Relaxed crystal structures

LiSn2S4 (Fd-3m), relaxed in r2SCAN+rVV10:
{"group": "Fd-3m", "origin": 2, "cell": {"a": 10.675}, "sites": [["Li", "8a", 0.125, 0.125, 0.125], ["Sn", "16d", 0.5, 0.5, 0.5], ["S", "32e", 0.2542, 0.2542, 0.2542]]}

Li3Sn3S8 (R-3m), relaxed in r2SCAN+rVV10:
{"group": "R-3m", "cell": {"a": 7.482, "c": 18.022}, "sites": [["Li", "3a", 0, 0, 0], ["Li", "6c", 0, 0, 0.3851], ["Sn", "9d", 0.5, 0, 0.5], ["S", "6c", 0, 0, 0.248], ["S", "18h", 0.1567, -0.1567, 0.0873]]}

CsSn2Cl6 (Fm-3m), relaxed in r2SCAN+rVV10:
{"group": "Fm-3m", "cell": {"a": 10.654}, "sites": [["Cs", "4a", 0, 0, 0], ["Sn", "8c", 0.25, 0.25, 0.25], ["Cl", "24d", 0, 0.25, 0.25]]}

SnCl3 (R-3c), relaxed in r2SCAN+rVV10:
{"group": "R-3c", "cell": {"a": 6.432, "c": 18.145}, "sites": [["Sn", "6b", 0, 0, 0], ["Cl", "18e", 0.3426, 0, 0.25]]}

NaSn2S4 (Fd-3m), relaxed in r2SCAN+rVV10:
{"group": "Fd-3m", "origin": 2, "cell": {"a": 11.044}, "sites": [["Na", "8a", 0.125, 0.125, 0.125], ["Sn", "16d", 0.5, 0.5, 0.5], ["S", "32e", 0.2611, 0.2611, 0.2611]]}

SnF3 (P6/mmm), relaxed in r2SCAN+rVV10:
{"group": "P6/mmm", "cell": {"a": 8.306, "c": 4.262}, "sites": [["Sn", "3f", 0.5, 0, 0], ["F", "3g", 0.5, 0, 0.5], ["F", "6l", 0.2167, 0.4334, 0]]}
